Relaxed structures from a DFT study of these cases:
- tetrakis(dimethylamido)titanium adsorbed on a full inhibitor layer of acetic acid (bound by AcOH + NH2* → C2H3O2* + NH3; 4.3 per nm²) on amorphous Si3N4 with 4.3 NH2 and 4.3 NH per nm²
- the reaction N-H* + Ti(NMe2)4 → N-Ti(NMe2)3* + HNMe2 (Ti(NMe2)4 = tetrakis(dimethylamido)titanium) at a full inhibitor layer of acetic acid (bound by AcOH + NH2* → C2H3O2* + NH3; 4.3 per nm²) on amorphous Si3N4 with 4.3 NH2 and 4.3 NH per nm²
- the reaction [C2H3O2]* + Ti(NMe2)4 → NMe2* + [C2H3O2]Ti(NMe2)3 (Ti(NMe2)4 = tetrakis(dimethylamido)titanium) at a full inhibitor layer of acetic acid (bound by AcOH + NH2* → C2H3O2* + NH3; 4.3 per nm²) on amorphous Si3N4 with 4.3 NH2 and 4.3 NH per nm²
- tetrakis(dimethylamido)titanium adsorbed on a full inhibitor layer of acetic acid (bound by AcOH + NH2* → C2H3O2* + NH3; 4.3 per nm²), less one molecule per cell, on amorphous Si3N4 with 4.3 NH2 and 4.3 NH per nm²
- the reaction N-H* + Ti(NMe2)4 → N-Ti(NMe2)3* + HNMe2 (Ti(NMe2)4 = tetrakis(dimethylamido)titanium) at a full inhibitor layer of acetic acid (bound by AcOH + NH2* → C2H3O2* + NH3; 4.3 per nm²), less one molecule per cell, on amorphous Si3N4 with 4.3 NH2 and 4.3 NH per nm²
- the reaction [C2H3O2]* + Ti(NMe2)4 → NMe2* + [C2H3O2]Ti(NMe2)3 (Ti(NMe2)4 = tetrakis(dimethylamido)titanium) at a full inhibitor layer of acetic acid (bound by AcOH + NH2* → C2H3O2* + NH3; 4.3 per nm²), less one molecule per cell, on amorphous Si3N4 with 4.3 NH2 and 4.3 NH per nm²

They can include metastable forms and reference structures, such as a clean host or a free molecule. Learned potentials proposed many of the starting structures, and made any amorphous part.

A slab (C8H32N42O8Si31), relaxed in r2SCAN+rVV10 with the first 39 atoms held:
121
Lattice="10.7284 0 0 0.5929 10.8538 0 0 0 25" pbc="T T F"
H 2.188 4.547 6
H 5.754 2.33 6.18
H 10.494 4.261 6.169
H 3.997 7.335 6.398
H 6.981 8.052 6.418
H 3.483 2.948 6.589
H 6.258 10.457 6.727
H 5.228 4.859 6.786
Si 1.007 4.577 6.898
H 1.956 8.568 7.009
H 10.335 1.802 7.179
N 3.734 6.919 7.282
Si 5.192 1.868 7.478
N 3.711 2.662 7.536
N 8.811 6.255 7.483
H 2.967 10.382 7.474
N 5.474 0.144 7.553
H 8.732 0.884 7.606
H 11.187 8.916 7.608
N 0.959 6.191 7.706
Si 7.428 7.49 7.714
N 8.138 0.096 7.828
Si 4.791 5.75 7.882
Si 2.231 7.385 7.867
N 10.335 8.554 8.019
N 1.193 3.546 8.275
Si 10.277 6.88 8.401
N 3.258 10.443 8.433
Si 10.619 2.415 8.501
N 6.178 6.616 8.522
Si 6.697 0.455 8.707
N 6.376 2.136 8.839
Si 2.889 3.427 8.774
Si 9.291 9.658 8.783
Si 8.696 4.95 8.914
N 7.897 8.588 8.904
N 9.094 3.269 8.985
N 3.942 4.813 9.137
N 2.371 7.853 9.543
Si 2.26 0.796 9.615
N 0.54 1.139 9.559
Si 3.481 9.261 9.636
Si 7.492 3.034 9.838
N 9.797 5.962 9.788
N 7.27 4.742 9.882
N 3.079 2.265 9.996
N 4.977 8.636 10.029
Si 6.637 8.917 10.036
Si 6.423 6.198 10.214
N 7.1 10.53 10.339
N 9.639 10.519 10.314
Si 3.935 5.089 10.83
N 3.412 10.561 10.814
Si 10.522 0.261 10.889
Si 1.964 7.067 11.1
N 7.057 7.583 11.079
N 5.013 6.29 11.242
N 2.305 5.339 11.277
Si 10.042 5.74 11.449
N 7.752 2.48 11.468
Si 8.421 10.325 11.51
Si 3.665 2.451 11.613
N 4.657 3.794 11.64
Si 4.692 7.939 11.639
N 0.967 9.67 11.584
N 11.111 7.061 11.737
N 10.524 4.099 11.806
N 3.026 7.991 12.144
N 4.736 1.258 12.199
N 10.479 1.352 12.265
Si 9.399 2.758 12.333
Si 1.438 4.23 12.321
Si 4.369 10.705 12.264
Si 10.636 8.567 12.422
N 8.96 8.859 12.382
Si 6.444 1.733 12.509
N 8.721 6.003 12.508
Si 7.944 7.491 12.501
N 2.222 2.696 12.566
H 4.89 4.102 12.581
N 5.258 9.276 12.611
Si 2.13 9.356 12.837
N 7.357 0.36 12.877
Si 1.266 1.39 13.185
N 2.915 10.832 13.323
H 8.772 5.512 13.395
H 5.638 9.169 13.54
O 6.214 2.77 13.824
H 7.913 10.742 13.766
N 8.943 3.03 13.941
O 1.33 4.924 13.862
O 7.006 7.585 13.893
N 0.886 8.696 13.884
H 8.176 3.643 14.164
O 3.531 5.145 14.247
C 2.378 5.315 14.598
O 0.702 1.779 14.693
H 9.633 2.998 14.677
H 0.574 9.274 14.655
C 5.943 2.241 15.039
C 6.924 6.769 14.969
O 5.768 1.055 15.206
H 3.228 2.64 15.155
O 7.67 5.84 15.159
H 4.859 6.938 15.335
H 1.471 6.922 15.587
C 1.251 2.306 15.817
H 5.192 4.062 15.827
H 2.985 1.057 15.856
C 1.955 5.981 15.864
C 5.791 7.163 15.861
C 2.722 2.11 15.966
C 5.9 3.279 16.109
H 5.818 8.235 16.063
H 6.878 3.758 16.191
H 1.218 5.364 16.38
H 2.813 6.17 16.503
O 0.539 2.879 16.599
H 5.829 6.598 16.789
H 3.055 2.495 16.926
H 5.624 2.823 17.056

A slab (C16H56N46O8Si31Ti), relaxed in r2SCAN+rVV10 with the first 39 atoms held:
158
Lattice="10.7284 0 0 0.5929 10.8538 0 0 0 30" pbc="T T F"
H 2.188 4.547 6
H 5.754 2.33 6.18
H 10.494 4.261 6.169
H 3.997 7.335 6.398
H 6.981 8.052 6.417
H 3.483 2.948 6.589
H 6.258 10.457 6.727
H 5.228 4.859 6.786
Si 1.007 4.577 6.898
H 1.956 8.568 7.009
H 10.335 1.802 7.178
N 3.734 6.919 7.282
Si 5.192 1.868 7.478
N 3.711 2.662 7.536
N 8.811 6.255 7.483
H 2.967 10.382 7.474
N 5.474 0.144 7.553
H 8.732 0.884 7.606
H 11.187 8.916 7.608
N 0.959 6.191 7.706
Si 7.428 7.49 7.714
N 8.138 0.096 7.828
Si 4.791 5.75 7.882
Si 2.231 7.385 7.867
N 10.335 8.554 8.019
N 1.193 3.546 8.275
Si 10.277 6.88 8.401
N 3.258 10.443 8.433
Si 10.619 2.415 8.501
N 6.178 6.616 8.522
Si 6.697 0.455 8.707
N 6.376 2.136 8.839
Si 2.889 3.427 8.774
Si 9.291 9.658 8.783
Si 8.696 4.95 8.914
N 7.897 8.588 8.904
N 9.094 3.269 8.985
N 3.942 4.813 9.137
N 2.371 7.853 9.543
Si 2.245 0.793 9.61
N 0.526 1.131 9.568
Si 3.468 9.264 9.639
Si 7.49 3.034 9.838
N 9.816 5.957 9.79
N 7.272 4.742 9.887
N 3.072 2.259 9.983
N 4.966 8.649 10.045
Si 6.627 8.914 10.025
Si 6.419 6.2 10.21
N 7.106 10.521 10.338
N 9.647 10.489 10.327
Si 3.935 5.1 10.828
N 3.384 10.561 10.807
Si 10.526 0.237 10.916
N 7.065 7.582 11.049
Si 1.949 7.095 11.126
N 5.011 6.302 11.243
N 2.303 5.359 11.26
N 7.752 2.464 11.469
Si 10.056 5.751 11.459
Si 8.426 10.284 11.51
Si 3.677 2.452 11.583
N 4.679 3.789 11.603
Si 4.666 7.948 11.652
N 0.943 9.664 11.668
N 10.548 4.108 11.826
N 11.105 7.066 11.802
N 4.733 1.241 12.146
N 3.011 8.007 12.182
Si 4.343 10.7 12.247
N 10.477 1.364 12.272
Si 9.409 2.776 12.322
Si 1.467 4.245 12.308
N 8.938 8.827 12.433
Si 6.431 1.69 12.461
N 2.24 2.703 12.545
H 4.913 4.1 12.544
N 8.727 5.994 12.492
Si 7.919 7.456 12.478
Si 10.641 8.568 12.561
N 5.262 9.283 12.618
N 7.369 0.344 12.879
Si 2.081 9.352 12.951
Si 1.277 1.409 13.166
H 8.515 5.285 13.186
N 2.319 0.003 13.31
H 5.498 9.161 13.594
H 7.662 10.603 13.639
O 6.924 7.484 13.843
O 6.204 2.638 13.851
N 8.935 3.179 13.892
O 1.477 4.908 13.876
O 3.715 5.127 13.963
N 0.841 8.808 14.041
H 7.992 3.419 14.144
C 2.625 5.216 14.497
O 6.869 5.327 14.492
H 9.601 3.305 14.64
H 9.737 10.419 14.58
O 0.729 1.834 14.684
C 6.57 6.48 14.67
H 9.897 6.881 14.723
C 5.776 2.074 14.992
H 3.179 2.811 15.044
O 5.415 0.917 15.064
H 8.406 8.582 15.171
H 4.758 7.205 15.461
H 7.477 10.07 15.472
H 3.14 10.473 15.456
H 8.174 1.341 15.639
N 9.602 10.26 15.579
C 1.198 2.528 15.741
H 10.266 5.445 15.661
C 9.834 6.452 15.722
H 2.282 6.769 15.848
C 5.762 6.974 15.823
H 4.397 9.314 15.821
C 8.362 9.491 15.757
H 5.268 3.92 15.904
C 2.446 5.687 15.89
C 2.669 2.485 15.953
H 8.776 6.329 15.997
H 2.992 1.461 16.129
C 8.862 0.723 16.218
C 5.823 3.015 16.152
H 6.189 7.886 16.239
Ti 0.596 8.924 16.203
C 3.507 9.811 16.235
H 9.812 1.238 16.271
H 6.856 3.329 16.318
H 1.586 5.228 16.366
O 0.414 3.106 16.457
H 3.353 5.503 16.46
H 5.69 6.203 16.587
N 10.523 7.269 16.699
N 2.494 8.88 16.659
H 2.942 3.112 16.796
H 8.26 9.232 16.809
H 5.43 2.527 17.039
H 3.875 10.418 17.079
H 8.473 0.59 17.225
H 3.918 7.763 17.738
H 1.36 0.128 17.919
H 10.987 5.628 17.942
C 2.921 8.208 17.869
C 10.495 6.61 17.988
N 10.988 9.732 17.999
H 2.238 7.408 18.147
H 9.458 6.42 18.305
H 9.198 8.751 18.521
C 1.063 10.815 18.526
H 10.64 0.911 18.556
H 10.978 7.216 18.75
H 2.989 8.909 18.714
C 9.848 9.552 18.868
H 9.238 10.465 18.976
H 1.387 10.613 19.56
H 10.176 9.292 19.889

A slab (C14H49N45O8Si31Ti), relaxed in r2SCAN+rVV10 with the first 39 atoms held:
148
Lattice="10.7284 0 0 0.5929 10.8538 0 0 0 30" pbc="T T F"
H 2.188 4.547 6
H 5.754 2.33 6.18
H 10.494 4.261 6.169
H 3.997 7.335 6.398
H 6.981 8.052 6.417
H 3.483 2.948 6.589
H 6.258 10.457 6.727
H 5.228 4.859 6.786
Si 1.007 4.577 6.898
H 1.956 8.568 7.009
H 10.335 1.802 7.178
N 3.734 6.919 7.282
Si 5.192 1.868 7.478
N 3.711 2.662 7.536
N 8.811 6.255 7.483
H 2.967 10.382 7.474
N 5.474 0.144 7.553
H 8.732 0.884 7.606
H 11.187 8.916 7.608
N 0.959 6.191 7.706
Si 7.428 7.49 7.714
N 8.138 0.096 7.828
Si 4.791 5.75 7.882
Si 2.231 7.385 7.867
N 10.335 8.554 8.019
N 1.193 3.546 8.275
Si 10.277 6.88 8.401
N 3.258 10.443 8.433
Si 10.619 2.415 8.501
N 6.178 6.616 8.522
Si 6.697 0.455 8.707
N 6.376 2.136 8.839
Si 2.889 3.427 8.774
Si 9.291 9.658 8.783
Si 8.696 4.95 8.914
N 7.897 8.588 8.904
N 9.094 3.269 8.985
N 3.942 4.813 9.137
N 2.371 7.853 9.543
Si 2.256 0.795 9.612
N 0.537 1.14 9.562
Si 3.472 9.263 9.638
Si 7.487 3.035 9.839
N 9.806 5.959 9.79
N 7.273 4.744 9.89
N 3.082 2.26 9.986
N 4.969 8.64 10.021
Si 6.628 8.919 10.028
Si 6.422 6.203 10.215
N 7.105 10.528 10.334
N 9.646 10.515 10.308
Si 3.942 5.088 10.83
N 3.397 10.563 10.815
Si 10.521 0.26 10.896
Si 1.966 7.076 11.112
N 7.039 7.596 11.083
N 5.012 6.293 11.243
N 2.313 5.345 11.276
N 7.745 2.466 11.47
Si 10.046 5.753 11.458
Si 8.431 10.302 11.495
Si 3.672 2.45 11.595
N 4.68 3.783 11.618
Si 4.693 7.946 11.636
N 0.958 9.678 11.618
N 10.545 4.114 11.824
N 0.389 7.059 11.767
N 4.729 1.247 12.174
N 3.026 8.003 12.158
N 10.463 1.367 12.26
Si 9.403 2.789 12.314
Si 1.462 4.234 12.318
Si 4.347 10.704 12.266
N 8.966 8.842 12.369
Si 6.428 1.69 12.473
N 2.229 2.689 12.545
N 8.728 6.012 12.511
Si 7.944 7.487 12.5
Si 10.647 8.568 12.47
H 4.909 4.097 12.561
N 5.245 9.286 12.609
N 7.36 0.336 12.864
Si 2.106 9.357 12.882
Si 1.259 1.399 13.172
H 8.553 5.29 13.211
N 2.908 10.843 13.335
H 5.73 9.221 13.491
H 7.791 10.646 13.699
O 6.241 2.623 13.877
N 8.945 3.32 13.86
O 1.447 4.866 13.902
O 7.04 7.67 13.903
N 0.855 8.776 13.94
O 3.683 5.016 14.053
H 8.018 3.18 14.222
H 9.645 3.367 14.587
C 2.588 5.086 14.575
O 6.672 5.566 14.614
H 9.015 0.128 14.723
O 0.674 1.84 14.659
C 6.414 6.74 14.663
C 5.852 2.037 15.031
H 4.463 7.485 14.957
O 5.522 0.873 15.098
H 10.573 6.116 15.056
H 3.176 2.69 15.252
H 8.872 5.885 15.459
C 5.381 7.368 15.543
C 8.896 0.344 15.786
H 2.949 1.06 15.813
C 1.184 2.273 15.825
H 9.06 1.422 15.907
H 5.394 3.905 15.929
C 9.839 6.211 15.858
H 5.702 8.355 15.875
Ti 11.115 8.819 15.858
C 2.655 2.09 16.004
C 2.395 5.428 16.011
H 2.889 9.912 15.992
H 7.859 0.119 16.082
H 2.199 6.505 16.086
C 5.914 2.982 16.185
N 9.769 7.576 16.349
H 6.957 3.263 16.357
H 1.553 4.9 16.449
H 5.163 6.722 16.39
O 0.45 2.797 16.628
H 3.312 5.212 16.555
N 10.439 10.441 16.572
H 10.113 5.508 16.659
H 2.953 2.404 17
H 7.761 7.395 16.957
C 2.886 9.441 16.982
H 5.51 2.509 17.075
N 1.806 8.483 17.089
H 3.866 8.965 17.115
C 8.732 7.736 17.34
H 8.638 8.78 17.637
H 2.801 10.24 17.736
C 9.886 0.024 17.95
H 10.168 1.081 18.02
H 8.943 7.137 18.239
C 1.839 7.737 18.321
H 1.004 7.037 18.363
H 2.774 7.165 18.422
H 9.491 10.774 18.428
H 11.19 10.283 18.523
H 1.776 8.4 19.199

A slab (C8H32N42O8Si31), relaxed in r2SCAN+rVV10 with the first 39 atoms held:
121
Lattice="10.7284 0 0 0.5929 10.8538 0 0 0 25" pbc="T T F"
H 2.188 4.547 6
H 5.754 2.33 6.18
H 10.494 4.261 6.169
H 3.997 7.335 6.398
H 6.981 8.052 6.418
H 3.483 2.948 6.589
H 6.258 10.457 6.727
H 5.228 4.859 6.786
Si 1.007 4.577 6.898
H 1.956 8.568 7.009
H 10.335 1.802 7.179
N 3.734 6.919 7.282
Si 5.192 1.868 7.478
N 3.711 2.662 7.536
N 8.811 6.255 7.483
H 2.967 10.382 7.474
N 5.474 0.144 7.553
H 8.732 0.884 7.606
H 11.187 8.916 7.608
N 0.959 6.191 7.706
Si 7.428 7.49 7.714
N 8.138 0.096 7.828
Si 4.791 5.75 7.882
Si 2.231 7.385 7.867
N 10.335 8.554 8.019
N 1.193 3.546 8.275
Si 10.277 6.88 8.401
N 3.258 10.443 8.433
Si 10.619 2.415 8.501
N 6.178 6.616 8.522
Si 6.697 0.455 8.707
N 6.376 2.136 8.839
Si 2.889 3.427 8.774
Si 9.291 9.658 8.783
Si 8.696 4.95 8.914
N 7.897 8.588 8.904
N 9.094 3.269 8.985
N 3.942 4.813 9.137
N 2.371 7.853 9.543
Si 2.257 0.796 9.614
N 0.537 1.141 9.566
Si 3.479 9.261 9.636
Si 7.491 3.034 9.838
N 9.803 5.958 9.784
N 7.27 4.741 9.883
N 3.077 2.265 9.994
N 4.977 8.645 10.029
Si 6.637 8.918 10.034
Si 6.42 6.199 10.214
N 7.106 10.53 10.342
N 9.645 10.52 10.316
Si 3.932 5.092 10.828
N 3.405 10.56 10.809
Si 10.52 0.272 10.905
Si 1.963 7.074 11.107
N 7.039 7.588 11.081
N 5.008 6.291 11.233
N 2.304 5.344 11.277
Si 10.035 5.751 11.449
N 7.754 2.47 11.471
Si 8.429 10.316 11.51
Si 3.663 2.456 11.608
N 4.656 3.798 11.642
Si 4.703 7.94 11.639
N 0.954 9.689 11.626
N 11.105 7.063 11.743
N 10.53 4.111 11.813
N 3.032 7.997 12.148
N 4.742 1.256 12.165
N 10.476 1.373 12.275
Si 9.412 2.788 12.311
Si 1.447 4.236 12.324
Si 4.37 10.706 12.251
Si 10.634 8.57 12.442
N 8.951 8.845 12.371
Si 6.439 1.711 12.487
N 8.709 5.998 12.491
Si 7.932 7.482 12.503
N 2.225 2.702 12.567
H 4.878 4.115 12.584
N 5.27 9.284 12.608
N 7.391 0.37 12.887
Si 2.132 9.363 12.85
Si 1.271 1.393 13.195
H 8.627 5.317 13.247
N 2.934 10.841 13.311
H 5.548 9.156 13.571
H 7.838 10.679 13.724
O 6.228 2.688 13.858
N 8.998 3.313 13.889
O 1.32 4.959 13.854
O 6.928 7.497 13.854
N 0.86 8.801 13.884
O 3.522 5.181 14.219
H 8.287 2.824 14.408
H 9.799 3.495 14.483
C 2.371 5.353 14.576
H 0.932 8.111 14.616
O 0.806 1.783 14.734
C 5.67 2.157 14.974
O 5.421 0.976 15.079
C 7.341 7.187 15.106
O 8.502 7.032 15.391
H 4.701 3.911 15.641
H 5.415 6.432 15.621
C 1.573 1.875 15.857
C 2.002 6.031 15.859
H 0.936 6.241 15.918
H 2.88 0.235 15.954
C 5.423 3.186 16.025
H 2.591 6.943 15.963
C 6.181 7.085 16.047
H 6.347 3.731 16.231
H 5.732 8.075 16.163
O 1.859 2.949 16.315
H 1.797 10.659 16.282
C 1.966 0.563 16.457
H 2.269 5.36 16.676
H 5.042 2.717 16.926
H 6.512 6.724 17.017
H 2.172 0.693 17.517

A slab (C16H56N46O8Si31Ti), relaxed in r2SCAN+rVV10 with the first 39 atoms held:
158
Lattice="10.7284 0 0 0.5929 10.8538 0 0 0 30" pbc="T T F"
H 2.188 4.547 6
H 5.754 2.33 6.18
H 10.494 4.261 6.169
H 3.997 7.335 6.398
H 6.981 8.052 6.418
H 3.483 2.948 6.589
H 6.258 10.457 6.727
H 5.228 4.859 6.786
Si 1.007 4.577 6.898
H 1.956 8.568 7.009
H 10.335 1.802 7.178
N 3.734 6.919 7.282
Si 5.192 1.868 7.478
N 3.711 2.662 7.536
N 8.811 6.255 7.483
H 2.967 10.382 7.474
N 5.474 0.144 7.553
H 8.732 0.884 7.606
H 11.187 8.916 7.608
N 0.959 6.191 7.706
Si 7.428 7.49 7.714
N 8.138 0.096 7.828
Si 4.791 5.75 7.882
Si 2.231 7.385 7.867
N 10.335 8.554 8.019
N 1.193 3.546 8.275
Si 10.277 6.88 8.401
N 3.258 10.443 8.433
Si 10.619 2.415 8.501
N 6.178 6.616 8.522
Si 6.697 0.455 8.707
N 6.376 2.136 8.839
Si 2.889 3.427 8.774
Si 9.291 9.658 8.783
Si 8.696 4.95 8.914
N 7.897 8.588 8.904
N 9.094 3.269 8.985
N 3.942 4.813 9.137
N 2.371 7.853 9.543
Si 2.257 0.796 9.615
N 0.537 1.141 9.565
Si 3.481 9.262 9.636
Si 7.491 3.034 9.833
N 9.804 5.955 9.786
N 7.271 4.74 9.884
N 3.077 2.265 9.996
N 4.978 8.643 10.032
Si 6.638 8.916 10.037
Si 6.421 6.198 10.213
N 7.104 10.529 10.344
N 9.643 10.521 10.315
Si 3.933 5.09 10.828
N 3.41 10.561 10.808
Si 10.52 0.272 10.904
Si 1.961 7.074 11.106
N 7.048 7.583 11.078
N 5.009 6.291 11.234
N 2.304 5.345 11.276
N 7.757 2.465 11.46
Si 10.037 5.751 11.451
Si 8.427 10.325 11.511
Si 3.659 2.454 11.614
N 4.662 3.792 11.629
Si 4.694 7.939 11.639
N 0.954 9.688 11.622
N 11.104 7.064 11.742
N 10.534 4.117 11.829
N 4.737 1.256 12.187
N 3.027 7.995 12.151
N 10.469 1.369 12.271
Si 9.411 2.783 12.302
Si 1.452 4.24 12.331
Si 4.363 10.702 12.259
Si 10.632 8.572 12.438
N 8.948 8.853 12.372
Si 6.434 1.72 12.479
N 8.716 6.003 12.502
Si 7.936 7.486 12.5
N 2.226 2.708 12.574
H 4.901 4.11 12.565
N 5.274 9.277 12.61
N 7.387 0.381 12.895
Si 2.131 9.368 12.851
Si 1.26 1.41 13.229
H 8.628 5.314 13.25
N 2.937 10.834 13.316
H 5.49 9.134 13.588
H 7.795 10.675 13.716
O 6.243 2.749 13.811
N 8.996 3.309 13.886
O 1.38 4.986 13.869
O 6.942 7.5 13.865
N 0.855 8.804 13.878
O 3.601 5.205 14.123
H 8.275 2.81 14.382
H 9.837 3.338 14.457
C 2.469 5.392 14.527
H 0.924 8.126 14.621
H 9.775 0.67 14.839
N 0.793 1.844 14.826
C 5.787 2.294 15
H 2.64 2.796 15.143
C 7.411 7.366 15.12
O 5.574 1.122 15.218
O 8.59 7.317 15.38
C 10.573 0.977 15.516
H 4.919 4.138 15.581
C 1.873 2.263 15.707
C 2.175 6.067 15.831
H 5.521 6.623 15.77
H 0.327 0.069 15.903
H 1.152 6.433 15.877
C 5.622 3.405 15.984
H 2.886 6.878 15.985
H 6.579 3.92 16.102
H 10.303 5.034 16.097
C 6.294 7.309 16.117
H 2.352 1.404 16.198
H 5.84 8.302 16.194
H 10.127 1.504 16.37
H 1.488 2.932 16.483
H 2.319 5.345 16.644
H 8.664 4.862 16.718
H 9.798 3.503 16.83
H 5.269 3.036 16.942
C 9.713 4.592 16.908
H 6.671 7.015 17.093
H 10.567 7.034 17.658
H 3.832 1.243 17.957
N 10.14 5.043 18.22
H 7.58 1.819 18.294
H 8.949 6.776 18.292
C 9.997 6.469 18.405
H 7.649 3.58 18.529
O 3.149 3.959 18.458
C 2.733 2.861 18.793
C 3.649 1.672 18.946
O 1.464 2.606 19.027
C 7.794 2.618 19.021
H 4.609 1.997 19.343
Ti 10.627 3.667 19.414
H 10.338 6.754 19.4
N 9.136 2.517 19.544
H 9.235 0.403 19.577
H 3.21 0.902 19.577
H 7.052 2.535 19.826
H 1.848 5.277 20.141
C 9.383 1.268 20.239
H 10.412 1.229 20.609
H 8.711 1.152 21.1
N 10.877 4.472 21.094
C 1.363 5.265 21.125
H 1.153 6.306 21.408
H 2.092 4.859 21.84
H 9.296 3.789 22.267
C 10.196 4.398 22.36
H 9.9 5.397 22.71
H 10.837 3.957 23.137

A slab (C8H35N43O6Si31), relaxed in r2SCAN+rVV10 with the first 39 atoms held:
123
Lattice="10.7284 0 0 0.5929 10.8538 0 0 0 30" pbc="T T F"
H 2.188 4.547 6
H 5.754 2.33 6.18
H 10.494 4.261 6.169
H 3.997 7.335 6.398
H 6.981 8.052 6.417
H 3.483 2.948 6.589
H 6.258 10.457 6.727
H 5.228 4.859 6.786
Si 1.007 4.577 6.898
H 1.956 8.568 7.009
H 10.335 1.802 7.178
N 3.734 6.919 7.282
Si 5.192 1.868 7.478
N 3.711 2.662 7.536
N 8.811 6.255 7.483
H 2.967 10.382 7.474
N 5.474 0.144 7.553
H 8.732 0.884 7.606
H 11.187 8.916 7.608
N 0.959 6.191 7.706
Si 7.428 7.49 7.714
N 8.138 0.096 7.828
Si 4.791 5.75 7.882
Si 2.231 7.385 7.867
N 10.335 8.554 8.019
N 1.193 3.546 8.275
Si 10.277 6.88 8.401
N 3.258 10.443 8.433
Si 10.619 2.415 8.501
N 6.178 6.616 8.522
Si 6.697 0.455 8.707
N 6.376 2.136 8.839
Si 2.889 3.427 8.774
Si 9.291 9.658 8.783
Si 8.696 4.95 8.914
N 7.897 8.588 8.904
N 9.094 3.269 8.985
N 3.942 4.813 9.137
N 2.371 7.853 9.543
Si 2.257 0.796 9.616
N 0.537 1.142 9.567
Si 3.48 9.262 9.637
Si 7.491 3.034 9.834
N 9.803 5.958 9.783
N 7.27 4.74 9.883
N 3.074 2.268 9.999
N 4.978 8.643 10.03
Si 6.637 8.917 10.036
Si 6.421 6.198 10.213
N 7.105 10.53 10.343
N 9.646 10.519 10.316
Si 3.934 5.09 10.828
N 3.408 10.561 10.809
Si 10.52 0.273 10.909
Si 1.964 7.074 11.107
N 7.044 7.586 11.08
N 5.01 6.289 11.235
N 2.307 5.343 11.28
Si 10.037 5.751 11.446
N 7.754 2.465 11.461
Si 8.43 10.32 11.509
Si 3.658 2.453 11.617
N 4.656 3.794 11.64
Si 4.701 7.94 11.638
N 0.956 9.689 11.625
N 11.106 7.062 11.74
N 10.533 4.111 11.807
N 4.738 1.254 12.179
N 3.031 7.995 12.151
N 10.467 1.371 12.277
Si 9.411 2.788 12.301
Si 1.447 4.231 12.319
Si 4.364 10.702 12.259
Si 10.635 8.57 12.438
N 8.951 8.849 12.373
Si 6.437 1.713 12.476
N 8.713 5.998 12.492
Si 7.937 7.482 12.501
N 2.226 2.704 12.581
H 4.892 4.111 12.577
N 5.276 9.28 12.608
N 7.392 0.376 12.892
Si 2.133 9.367 12.854
Si 1.258 1.407 13.24
H 8.638 5.315 13.246
N 2.939 10.833 13.318
H 5.513 9.141 13.582
H 7.792 10.668 13.709
O 6.239 2.721 13.829
N 8.988 3.338 13.871
O 1.331 4.968 13.856
O 6.941 7.499 13.862
N 0.857 8.799 13.88
O 3.532 5.208 14.235
H 8.244 2.879 14.371
H 9.808 3.421 14.464
C 2.375 5.363 14.578
H 0.921 8.123 14.625
H 9.725 0.734 14.792
N 0.791 1.831 14.839
C 5.762 2.212 14.987
O 5.542 1.034 15.148
C 7.366 7.219 15.113
H 2.638 2.752 15.23
O 8.528 7.057 15.393
C 10.492 1.038 15.505
H 4.893 4.034 15.643
H 5.422 6.533 15.661
C 1.872 2.175 15.752
C 1.987 5.992 15.885
H 0.926 6.227 15.931
H 0.179 0.13 15.96
C 5.58 3.275 16.024
H 2.596 6.881 16.053
C 6.217 7.159 16.073
H 2.355 1.285 16.178
H 6.536 3.774 16.202
H 5.807 8.165 16.194
H 10.019 1.631 16.299
H 1.482 2.781 16.579
H 2.223 5.285 16.684
H 5.206 2.837 16.945
H 6.551 6.79 17.038
